Relaxed structures from a DFT study of these cases:
- a regular Si-Si bond with added H and OH near the interface of nitrided SiO2 on Si(001)
- a regular Si-Si bond near the interface of nitrided SiO2 on Si(001)

They can include metastable forms and reference structures, such as a clean host or a free molecule. Learned potentials proposed many of the starting structures, and made any amorphous part.

A periodic cell (H7N9O80Si169, charge -2), relaxed in r2SCAN:
265
Lattice="12.1738 0 0 0 12.1738 0 0.1774 0.0424 29.7856" pbc="T T T"
O 0.758 5.76 0.125
O 4.863 9.851 0.146
O 7.217 2.594 0.265
Si 10.703 11.718 0.347
Si 1.617 0.285 0.375
Si 4.042 5.378 0.549
Si 8.765 3.047 0.558
O 1.307 3.38 0.6
Si 10.777 7.866 0.594
Si 6.361 10.357 0.614
Si 5.792 1.916 0.666
Si 8.502 6.998 0.734
Si 3.425 9.279 0.729
Si 0.071 6.325 1.561
Si 9.791 1.26 1.733
Si 1.415 2.205 1.743
Si 10.943 9.863 1.798
Si 4.864 3.663 1.904
Si 8.617 4.964 1.879
Si 3.762 7.286 1.869
Si 7.348 8.64 1.904
Si 6.111 0.036 1.993
Si 2.422 10.933 1.969
Si 11.647 1.851 3.087
Si 10.558 5.455 3.088
Si 1.837 6.751 3.112
Si 8.029 0.62 3.212
Si 3.078 2.977 3.24
Si 6.747 4.327 3.196
Si 5.557 7.919 3.241
Si 9.17 9.277 3.239
Si 0.59 10.302 3.236
Si 4.245 11.643 3.294
Si 9.847 7.324 4.446
Si 0.031 0.033 4.511
Si 7.381 2.476 4.53
Si 11.045 3.655 4.514
Si 2.437 4.887 4.476
Si 6.147 6.109 4.607
Si 1.246 8.502 4.573
Si 4.894 9.76 4.566
Si 3.698 1.253 4.678
Si 8.574 11.025 4.654
Si 1.832 0.627 5.938
Si 5.57 1.867 5.943
Si 9.204 3.09 5.891
Si 0.66 4.28 5.898
Si 4.271 5.494 5.884
Si 8.017 6.732 5.88
Si 11.593 7.922 5.909
Si 3.077 9.137 5.922
Si 6.717 10.385 5.937
Si 10.422 11.621 5.952
Si 7.359 8.541 7.248
Si 6.132 0.031 7.296
Si 9.795 1.275 7.278
Si 1.256 2.473 7.283
Si 4.914 3.694 7.27
Si 8.587 4.911 7.252
Si 12.208 6.103 7.26
Si 3.688 7.311 7.272
Si 11.009 9.758 7.271
Si 2.464 10.967 7.276
Si 7.974 0.638 8.628
Si 11.609 1.878 8.649
Si 3.091 3.073 8.638
Si 6.745 4.317 8.614
Si 10.398 5.518 8.632
Si 1.854 6.713 8.632
Si 5.53 7.932 8.612
Si 9.172 9.16 8.621
Si 0.656 10.359 8.642
Si 4.289 11.588 8.634
Si 12.22 0.025 9.979
Si 3.671 1.236 9.993
Si 7.357 2.475 9.965
Si 11.014 3.71 10
Si 2.483 4.905 10.004
Si 6.135 6.131 10.007
Si 9.775 7.339 10.002
Si 1.256 8.536 10.004
Si 4.903 9.752 9.988
Si 8.568 10.98 9.993
Si 5.521 1.856 11.298
Si 9.177 3.104 11.324
Si 6.73 10.374 11.342
Si 10.405 11.584 11.335
Si 1.851 0.618 11.369
Si 0.668 4.281 11.37
Si 4.3 5.562 11.37
Si 7.954 6.729 11.38
Si 11.597 7.955 11.361
Si 3.084 9.136 11.364
Si 9.827 1.274 12.628
Si 4.933 3.694 12.627
Si 6.095 0.037 12.668
Si 1.266 2.442 12.748
Si 8.563 4.888 12.73
Si 12.232 6.128 12.693
Si 7.328 8.559 12.723
Si 10.991 9.782 12.74
Si 2.44 10.939 12.72
Si 3.699 7.368 12.806
Si 7.975 0.713 13.912
Si 3.172 3.052 14.013
Si 10.442 5.475 14.043
Si 4.263 11.567 14.047
Si 11.6 1.798 14.1
Si 6.688 4.287 14.054
Si 1.826 6.717 14.131
Si 9.147 9.188 14.077
Si 0.646 10.305 14.144
Si 5.549 7.998 14.175
Si 8.479 11.111 15.307
Si 3.738 1.233 15.387
Si 7.317 2.444 15.36
Si 11.033 3.664 15.441
Si 2.52 4.833 15.367
Si 9.776 7.293 15.351
Si 6.129 6.078 15.469
Si 12.234 12.125 15.49
Si 1.186 8.494 15.583
Si 4.938 9.889 15.555
H 8.55 4.943 16.449
Si 5.728 1.29 16.648
Si 8.997 3.496 16.586
Si 1.84 0.902 16.726
Si 0.859 3.868 16.685
Si 4.161 5.824 16.721
Si 7.923 6.939 16.703
Si 6.584 11.225 16.719
Si 10.212 11.85 16.676
Si 3.179 8.884 16.798
Si 11.385 8.019 16.87
H 10.827 9.394 16.946
O 9.965 1.311 17.038
O 7.271 8.485 17.015
O 3.688 7.352 17.073
O 1.3 2.376 17.266
H 10.471 1.566 17.819
H 5.538 1.838 18.019
O 0.72 4.862 17.976
O 2.288 12.161 18.027
O 8.936 3.421 18.245
O 4.234 5.159 18.225
N 9.958 11.156 18.269
N 3.018 9.493 18.45
O 0.422 10.415 18.427
N 7.17 10.791 18.381
Si 7.047 9.075 18.516
Si 1.957 10.788 18.826
Si 8.398 6.644 18.996
O 5.571 8.695 19.032
Si 8.485 11.629 19.099
Si 11.186 7.414 19.244
O 8.266 1.082 19.273
Si 11.207 10.488 19.254
O 8.117 8.233 19.43
Si 0.839 5.184 19.549
O 7.153 5.757 19.525
Si 8.352 2.685 19.554
Si 4.073 8.725 19.602
Si 3.805 5.582 19.734
N 9.939 6.163 19.674
O 0.422 6.747 19.752
O 6.867 3.209 19.996
O 3.694 7.184 19.961
O 2.343 4.952 20.089
N 10.979 8.949 20.095
O 11.877 4.298 20.3
O 1.975 11.034 20.426
O 11.323 11.659 20.402
Si 6.535 4.7 20.565
O 8.741 11.145 20.636
Si 10.356 4.762 20.704
O 4.94 4.922 20.694
N 9.394 3.257 20.833
O 4.057 9.61 20.973
Si 10.077 11.634 21.444
Si 2.931 10.568 21.64
Si 10.746 8.958 21.821
O 7.341 4.999 21.946
O 9.843 0.855 22.134
O 10.486 5.311 22.249
Si 9.328 2.363 22.339
O 9.444 8.129 22.29
O 3.491 11.933 22.299
O 10.477 10.447 22.44
O 12.054 8.438 22.626
O 2.175 9.703 22.765
O 5.855 0.501 23.088
O 7.864 2.219 23.062
O 10.406 2.978 23.361
Si 7.046 5.637 23.398
Si 10.995 4.468 23.54
O 5.449 5.511 23.477
Si 4.316 0.308 23.56
O 0.431 4.432 23.603
O 7.414 7.207 23.564
Si 0.968 9.098 23.632
Si 8.738 8.135 23.759
Si 6.992 1.212 24.004
O 2.9 5.238 24.005
O 3.858 1.762 24.151
O 8.401 9.628 24.317
O 7.796 4.769 24.542
O 7.916 0.047 24.583
Si 4.372 5.422 24.646
O 1.469 7.914 24.608
O 0.382 10.272 24.563
Si 1.576 4.634 24.715
H 9.632 7.487 24.709
O 4.162 11.383 24.739
O 10.378 5.018 24.924
O 10.297 11.439 25.075
O 6.183 1.945 25.243
Si 8.745 10.977 25.168
Si 4.624 2.447 25.442
O 1.888 3.287 25.539
O 4.662 4.07 25.491
O 4.519 6.782 25.506
Si 8.977 4.623 25.651
Si 11.671 10.914 25.74
O 1.093 5.647 25.853
O 5.368 9.382 25.889
Si 0.911 7.222 25.963
Si 4.362 10.642 26.148
O 9.046 3.122 26.248
O 11.513 7.45 26.204
Si 5.271 7.856 26.467
O 0.363 12.051 26.483
O 2.982 9.985 26.706
O 8.383 10.745 26.718
O 6.75 7.345 26.782
N 3.768 2.033 26.893
O 8.718 5.636 26.859
O 11.262 9.876 26.898
Si 2.288 2.93 27.076
O 1.711 7.759 27.242
O 9.223 8.181 27.233
O 4.854 11.742 27.244
Si 10.82 8.395 27.318
O 10.793 1.471 27.451
Si 8.154 7.001 27.491
Si 9.392 2.249 27.587
O 1.14 2.025 27.717
Si 2.874 8.73 27.743
Si 12.241 0.838 27.764
N 8.229 1.032 27.845
H 7.264 1.338 27.842
O 4.306 7.951 27.765
O 2.346 4.249 28.033
Si 4.208 0.838 28.052
Si 8.448 11.536 28.135
O 9.543 3.299 28.825
O 11.358 8.075 28.785
O 9.873 11.324 28.895
O 2.938 0.403 28.953
O 5.346 1.479 29.002
O 7.294 10.838 29.021
O 7.933 6.801 29.058
H 5.118 5.608 29.163
O 2.564 9.191 29.239
N 0.212 0.105 29.337
Si 2.102 4.695 29.602

A periodic cell (H7N9O80Si169, charge -1, net moment 1 μB), relaxed in r2SCAN:
265
Lattice="12.1738 0 0 0 12.1738 0 0.1774 0.0424 29.7856" pbc="T T T"
O 0.743 5.769 0.129
O 4.858 9.852 0.172
O 7.213 2.596 0.299
Si 10.696 11.722 0.344
Si 1.61 0.287 0.375
Si 4.032 5.386 0.55
Si 8.762 3.049 0.558
O 1.288 3.41 0.638
Si 10.771 7.883 0.598
Si 6.357 10.366 0.616
Si 5.781 1.915 0.664
Si 8.489 7 0.731
Si 3.414 9.281 0.729
Si 0.074 6.34 1.559
Si 9.79 1.262 1.735
Si 1.411 2.211 1.748
Si 10.942 9.877 1.813
Si 4.854 3.667 1.897
Si 8.612 4.966 1.884
Si 3.756 7.292 1.875
Si 7.347 8.647 1.905
Si 6.103 0.041 2.001
Si 2.416 10.937 1.97
Si 11.642 1.846 3.098
Si 10.56 5.442 3.088
Si 1.837 6.758 3.121
Si 8.025 0.621 3.216
Si 3.079 2.976 3.246
Si 6.737 4.328 3.194
Si 5.556 7.922 3.242
Si 9.163 9.289 3.246
Si 0.592 10.306 3.248
Si 4.239 11.647 3.297
Si 9.854 7.331 4.441
Si 0.032 0.033 4.527
Si 7.378 2.48 4.529
Si 11.055 3.652 4.52
Si 2.428 4.888 4.482
Si 6.147 6.109 4.597
Si 1.248 8.509 4.583
Si 4.896 9.766 4.565
Si 3.699 1.252 4.681
Si 8.576 11.034 4.658
Si 1.834 0.633 5.944
Si 5.573 1.864 5.939
Si 9.206 3.084 5.886
Si 0.661 4.282 5.909
Si 4.268 5.494 5.875
Si 8.026 6.726 5.864
Si 11.596 7.926 5.913
Si 3.082 9.142 5.92
Si 6.72 10.387 5.935
Si 10.425 11.622 5.956
Si 7.376 8.542 7.246
Si 6.139 0.031 7.302
Si 9.802 1.275 7.285
Si 1.258 2.475 7.29
Si 4.912 3.691 7.262
Si 8.599 4.912 7.256
Si 12.213 6.108 7.266
Si 3.689 7.311 7.266
Si 11.016 9.763 7.279
Si 2.47 10.971 7.272
Si 7.981 0.635 8.635
Si 3.095 3.073 8.637
Si 6.745 4.311 8.604
Si 10.405 5.52 8.64
Si 1.862 6.718 8.629
Si 5.538 7.925 8.602
Si 9.18 9.162 8.63
Si 0.667 10.363 8.64
Si 4.294 11.59 8.63
Si 11.614 1.88 8.656
Si 12.23 0.027 9.98
Si 3.68 1.235 9.986
Si 7.362 2.475 9.957
Si 11.023 3.714 10.004
Si 2.492 4.909 9.998
Si 6.137 6.12 9.989
Si 9.784 7.343 10.003
Si 1.266 8.541 10
Si 4.912 9.75 9.971
Si 8.579 10.981 9.999
Si 5.527 1.851 11.293
Si 9.181 3.109 11.319
Si 6.732 10.361 11.332
Si 10.42 11.589 11.343
Si 1.864 0.622 11.366
Si 0.683 4.293 11.37
Si 4.305 5.554 11.367
Si 7.956 6.707 11.358
Si 11.609 7.967 11.361
Si 3.096 9.134 11.358
Si 9.838 1.288 12.628
Si 4.948 3.689 12.632
Si 6.114 0.03 12.659
Si 1.28 2.451 12.731
Si 8.575 4.89 12.734
Si 12.241 6.142 12.693
Si 7.319 8.527 12.698
Si 10.993 9.784 12.749
Si 2.444 10.939 12.713
Si 3.71 7.368 12.8
Si 7.983 0.722 13.902
Si 3.178 3.062 14.008
Si 10.445 5.513 14.039
Si 9.12 9.162 14.042
Si 4.276 11.565 14.028
Si 11.604 1.877 14.078
Si 6.708 4.275 14.056
Si 1.836 6.746 14.125
Si 5.557 7.979 14.178
Si 0.641 10.36 14.151
Si 8.448 11.075 15.239
Si 3.744 1.228 15.375
Si 7.359 2.446 15.353
Si 11.055 3.729 15.431
Si 2.534 4.856 15.361
Si 9.782 7.313 15.365
Si 12.174 0.044 15.462
Si 6.151 6.058 15.47
Si 4.949 9.878 15.537
Si 1.174 8.523 15.593
H 8.629 4.79 16.425
H 10.863 9.768 16.404
Si 10.341 11.203 16.549
Si 5.75 1.285 16.613
Si 1.825 0.901 16.697
Si 9.134 3.22 16.671
Si 0.875 3.889 16.679
Si 4.178 5.824 16.725
Si 7.968 6.825 16.709
Si 6.598 11.211 16.689
Si 3.184 8.886 16.792
Si 11.486 7.74 16.861
O 9.78 1.59 16.971
O 3.708 7.358 17.042
O 7.279 8.403 16.998
O 1.334 2.389 17.219
H 10.359 1.568 17.743
H 5.559 1.821 17.99
O 0.768 4.825 18.006
O 2.262 12.137 17.98
O 4.228 5.167 18.23
O 8.853 3.516 18.305
N 7.213 10.775 18.323
N 9.99 11.165 18.264
N 3.028 9.495 18.437
O 0.412 10.381 18.43
Si 7.074 9.051 18.477
Si 1.948 10.777 18.808
Si 8.405 6.617 19.006
O 5.588 8.729 19.016
Si 8.509 11.652 19.05
O 8.26 1.096 19.266
Si 11.184 7.414 19.257
Si 11.21 10.484 19.282
O 8.133 8.217 19.409
Si 8.335 2.698 19.581
Si 0.849 5.187 19.569
O 7.147 5.761 19.553
Si 4.094 8.74 19.593
Si 3.81 5.595 19.745
N 9.946 6.165 19.696
O 0.427 6.753 19.755
O 3.716 7.201 19.948
O 6.849 3.196 20.062
O 2.352 4.976 20.123
N 10.978 8.944 20.117
O 11.885 4.305 20.322
O 1.98 11.047 20.404
O 11.327 11.654 20.425
Si 6.53 4.701 20.591
O 8.745 11.156 20.594
Si 10.358 4.757 20.715
O 4.937 4.936 20.711
N 9.392 3.257 20.86
O 4.057 9.622 20.967
Si 10.057 11.635 21.44
Si 2.922 10.573 21.627
Si 10.721 8.956 21.835
O 7.338 5.011 21.971
O 9.819 0.847 22.15
O 10.48 5.308 22.265
O 9.421 8.12 22.305
O 3.477 11.934 22.304
Si 9.322 2.362 22.356
O 10.434 10.445 22.445
O 12.023 8.441 22.659
O 2.152 9.706 22.745
O 5.844 0.5 23.104
O 7.856 2.225 23.086
O 10.396 2.97 23.39
Si 7.034 5.644 23.417
Si 10.986 4.461 23.549
O 5.438 5.507 23.497
Si 4.301 0.312 23.562
O 0.422 4.424 23.616
O 7.391 7.215 23.599
Si 0.957 9.106 23.631
Si 8.721 8.135 23.772
Si 6.983 1.216 24.015
O 2.89 5.236 24.021
O 3.846 1.766 24.16
O 8.388 9.63 24.333
O 7.904 0.053 24.606
O 7.783 4.779 24.568
O 1.468 7.929 24.618
O 0.387 10.283 24.573
Si 1.564 4.633 24.723
Si 4.361 5.42 24.661
H 9.615 7.492 24.728
O 4.141 11.391 24.749
O 10.376 5.021 24.937
O 10.29 11.441 25.093
Si 8.736 10.979 25.171
O 6.172 1.944 25.261
Si 4.615 2.447 25.446
O 4.644 4.07 25.514
O 4.507 6.777 25.53
O 1.867 3.287 25.558
Si 8.975 4.632 25.658
Si 11.669 10.92 25.744
O 1.085 5.651 25.862
O 5.354 9.383 25.893
Si 0.908 7.226 25.964
Si 4.349 10.644 26.148
O 11.51 7.456 26.22
O 9.04 3.13 26.262
Si 5.264 7.858 26.473
O 0.358 12.06 26.493
O 2.971 9.991 26.718
O 8.375 10.745 26.727
O 6.746 7.357 26.797
N 3.756 2.03 26.903
O 8.722 5.642 26.875
O 11.268 9.887 26.916
Si 2.281 2.928 27.084
O 1.706 7.755 27.253
O 9.223 8.191 27.263
Si 10.82 8.406 27.324
O 4.846 11.736 27.256
O 10.789 1.478 27.481
Si 8.151 7.006 27.492
Si 9.387 2.257 27.589
Si 2.867 8.73 27.744
Si 12.238 0.843 27.77
H 7.26 1.334 27.784
O 1.141 2.027 27.753
O 4.304 7.962 27.78
N 8.226 1.039 27.858
Si 4.202 0.836 28.051
O 2.339 4.246 28.05
Si 8.44 11.542 28.133
O 9.537 3.307 28.834
O 11.355 8.089 28.801
O 9.859 11.323 28.91
O 2.94 0.403 28.973
O 5.341 1.476 29.007
O 7.287 10.849 29.031
O 7.924 6.801 29.065
H 5.112 5.627 29.171
O 2.554 9.189 29.247
N 0.208 0.103 29.35
Si 2.09 4.703 29.605

A periodic cell (H7N9O80Si169, charge +2), relaxed in r2SCAN:
265
Lattice="12.1738 0 0 0 12.1738 0 0.1774 0.0424 29.7856" pbc="T T T"
O 0.746 5.768 0.132
O 4.863 9.845 0.168
O 7.214 2.591 0.306
Si 10.696 11.721 0.333
Si 1.61 0.287 0.367
Si 4.035 5.384 0.545
Si 8.763 3.049 0.551
O 1.295 3.409 0.635
Si 10.769 7.879 0.597
Si 6.359 10.365 0.608
Si 5.781 1.913 0.665
Si 8.489 6.994 0.727
Si 3.417 9.277 0.721
Si 0.076 6.339 1.556
Si 9.791 1.26 1.73
Si 1.412 2.21 1.742
Si 10.941 9.875 1.809
Si 4.853 3.666 1.897
Si 8.611 4.963 1.883
Si 3.757 7.288 1.872
Si 7.348 8.643 1.9
Si 6.102 0.035 2.001
Si 2.416 10.934 1.964
Si 11.642 1.843 3.095
Si 10.56 5.439 3.086
Si 1.839 6.754 3.12
Si 8.026 0.616 3.211
Si 3.079 2.971 3.244
Si 6.737 4.322 3.192
Si 5.557 7.917 3.238
Si 9.162 9.283 3.243
Si 0.593 10.301 3.243
Si 4.237 11.639 3.295
Si 9.854 7.325 4.439
Si 0.032 0.026 4.522
Si 7.376 2.473 4.526
Si 11.053 3.647 4.517
Si 2.428 4.882 4.479
Si 6.146 6.103 4.595
Si 1.248 8.504 4.582
Si 4.894 9.757 4.563
Si 3.698 1.246 4.68
Si 8.573 11.028 4.655
Si 1.834 0.622 5.942
Si 5.571 1.859 5.94
Si 9.204 3.077 5.881
Si 0.66 4.276 5.905
Si 4.267 5.486 5.874
Si 8.025 6.72 5.86
Si 11.597 7.916 5.913
Si 3.082 9.132 5.921
Si 6.716 10.38 5.934
Si 10.426 11.612 5.951
Si 7.371 8.532 7.242
Si 6.13 0.023 7.302
Si 9.799 1.266 7.277
Si 1.259 2.467 7.285
Si 4.913 3.687 7.266
Si 8.597 4.903 7.252
Si 12.215 6.098 7.269
Si 3.685 7.298 7.268
Si 11.015 9.753 7.277
Si 2.469 10.961 7.273
Si 7.977 0.625 8.625
Si 11.613 1.868 8.645
Si 3.091 3.066 8.637
Si 6.748 4.309 8.609
Si 10.402 5.509 8.635
Si 1.863 6.702 8.641
Si 5.534 7.915 8.6
Si 9.176 9.152 8.625
Si 0.667 10.344 8.641
Si 4.288 11.582 8.638
Si 7.358 2.462 9.949
Si 12.23 0.015 9.968
Si 3.671 1.234 9.992
Si 11.023 3.7 9.995
Si 2.496 4.892 10.016
Si 6.138 6.12 9.999
Si 9.78 7.331 9.999
Si 1.264 8.523 10.012
Si 4.901 9.733 9.97
Si 8.569 10.971 9.989
Si 5.525 1.848 11.291
Si 9.18 3.093 11.305
Si 6.724 10.347 11.323
Si 10.418 11.571 11.32
Si 1.851 0.607 11.37
Si 0.671 4.275 11.375
Si 4.316 5.542 11.385
Si 7.955 6.725 11.369
Si 11.597 7.944 11.364
Si 3.093 9.118 11.371
Si 9.832 1.264 12.609
Si 6.068 12.179 12.638
Si 1.277 2.438 12.743
Si 4.959 3.673 12.655
Si 8.565 4.877 12.71
Si 12.239 6.121 12.704
Si 7.325 8.548 12.729
Si 10.989 9.777 12.735
Si 2.442 10.932 12.72
Si 3.711 7.352 12.816
Si 7.968 0.648 13.844
Si 3.178 3.046 14.015
Si 10.405 5.506 14.027
Si 11.589 1.805 14.087
Si 6.738 4.282 14.079
Si 1.833 6.72 14.132
Si 9.148 9.182 14.069
Si 0.639 10.302 14.133
Si 4.26 11.555 14.051
Si 5.562 7.98 14.192
Si 7.285 2.342 15.306
Si 8.437 11.095 15.308
Si 3.727 1.227 15.395
Si 11.066 3.736 15.422
Si 2.536 4.831 15.363
Si 9.794 7.314 15.361
Si 6.153 6.054 15.504
Si 12.225 12.136 15.488
Si 1.193 8.502 15.581
Si 4.933 9.87 15.558
Si 9.223 2.799 16.483
Si 1.834 0.895 16.749
Si 5.708 1.258 16.672
Si 0.888 3.886 16.709
Si 4.162 5.82 16.744
Si 7.945 6.984 16.707
Si 6.563 11.196 16.745
Si 10.211 11.719 16.666
Si 3.17 8.885 16.815
Si 11.405 8.045 16.877
H 10.847 9.435 16.871
O 3.686 7.351 17.044
O 7.282 8.491 17.046
O 10.009 1.399 17.156
O 1.243 2.364 17.262
H 10.839 1.637 17.607
H 5.584 1.875 18.02
O 0.74 4.878 17.984
O 2.281 12.158 18.035
O 8.648 3.419 18.125
H 8.127 4.251 18.075
O 4.225 5.165 18.243
N 9.945 11.162 18.276
O 0.401 10.435 18.42
N 7.153 10.769 18.403
N 2.993 9.493 18.451
Si 7.006 9.056 18.556
Si 1.94 10.789 18.848
Si 8.42 6.644 19.019
O 5.524 8.671 19.011
Si 8.466 11.604 19.117
O 8.249 1.081 19.212
Si 11.203 7.437 19.263
Si 11.209 10.496 19.284
O 7.261 5.558 19.4
O 8.042 8.185 19.484
Si 0.847 5.191 19.568
Si 4.036 8.736 19.625
Si 8.267 2.626 19.66
N 9.957 6.167 19.662
Si 3.79 5.603 19.753
O 0.431 6.756 19.753
O 3.643 7.198 19.959
O 6.803 3.162 20.078
O 2.345 4.941 20.106
N 10.964 8.96 20.105
O 11.869 4.293 20.278
O 1.952 11.027 20.439
O 11.305 11.684 20.399
Si 6.54 4.705 20.594
O 8.731 11.162 20.648
Si 10.368 4.776 20.716
O 4.966 4.994 20.69
N 9.383 3.261 20.794
O 4.051 9.637 20.97
Si 10.076 11.646 21.465
Si 2.922 10.585 21.665
O 7.375 5.093 21.915
Si 10.743 8.963 21.855
O 9.83 0.881 22.111
O 10.489 5.318 22.245
O 9.433 8.142 22.299
O 3.482 11.956 22.297
Si 9.319 2.377 22.362
O 10.48 10.461 22.447
O 12.063 8.447 22.622
O 2.18 9.699 22.773
O 7.842 2.245 23.033
O 5.848 0.513 23.09
O 10.411 3.001 23.341
Si 7.052 5.666 23.41
O 5.463 5.476 23.465
Si 4.306 0.327 23.569
O 0.444 4.441 23.588
Si 11.014 4.485 23.55
O 7.396 7.237 23.578
Si 0.972 9.102 23.649
Si 8.721 8.164 23.777
Si 6.981 1.231 24.006
O 2.908 5.241 24
O 3.858 1.784 24.154
O 8.392 9.664 24.305
O 7.83 4.779 24.513
O 7.944 0.09 24.563
Si 4.381 5.426 24.643
O 1.459 7.913 24.619
O 0.376 10.28 24.562
Si 1.586 4.638 24.714
H 9.621 7.516 24.723
O 4.143 11.397 24.738
O 10.395 5.034 24.925
O 10.3 11.45 25.08
O 6.185 1.965 25.245
Si 8.744 11.006 25.166
Si 4.622 2.463 25.45
O 1.883 3.29 25.541
O 4.662 4.085 25.507
O 4.542 6.799 25.474
Si 8.99 4.639 25.651
Si 11.673 10.923 25.747
O 1.085 5.645 25.849
O 5.361 9.397 25.883
Si 0.9 7.218 25.974
Si 4.348 10.649 26.144
O 9.058 3.136 26.243
O 11.502 7.449 26.221
Si 5.271 7.87 26.455
O 0.365 12.061 26.488
O 2.969 9.988 26.704
O 8.366 10.768 26.712
O 8.716 5.655 26.849
O 6.75 7.366 26.785
N 3.765 2.043 26.901
O 11.266 9.886 26.907
Si 2.283 2.935 27.077
O 4.842 11.744 27.247
O 1.699 7.753 27.254
O 9.219 8.201 27.256
Si 10.816 8.407 27.325
O 10.791 1.48 27.469
Si 8.149 7.015 27.488
Si 9.391 2.263 27.582
O 1.143 2.031 27.738
Si 2.868 8.728 27.734
Si 12.241 0.847 27.763
N 8.225 1.051 27.85
H 7.259 1.353 27.812
O 4.299 7.95 27.753
Si 4.203 0.842 28.05
O 2.336 4.253 28.041
Si 8.438 11.554 28.128
O 9.533 3.315 28.826
O 11.351 8.091 28.801
O 9.858 11.327 28.899
O 2.94 0.411 28.97
O 5.345 1.475 29.008
O 7.287 10.857 29.025
O 7.931 6.791 29.058
H 5.125 5.629 29.175
O 2.562 9.186 29.238
N 0.208 0.108 29.344
Si 2.092 4.703 29.599
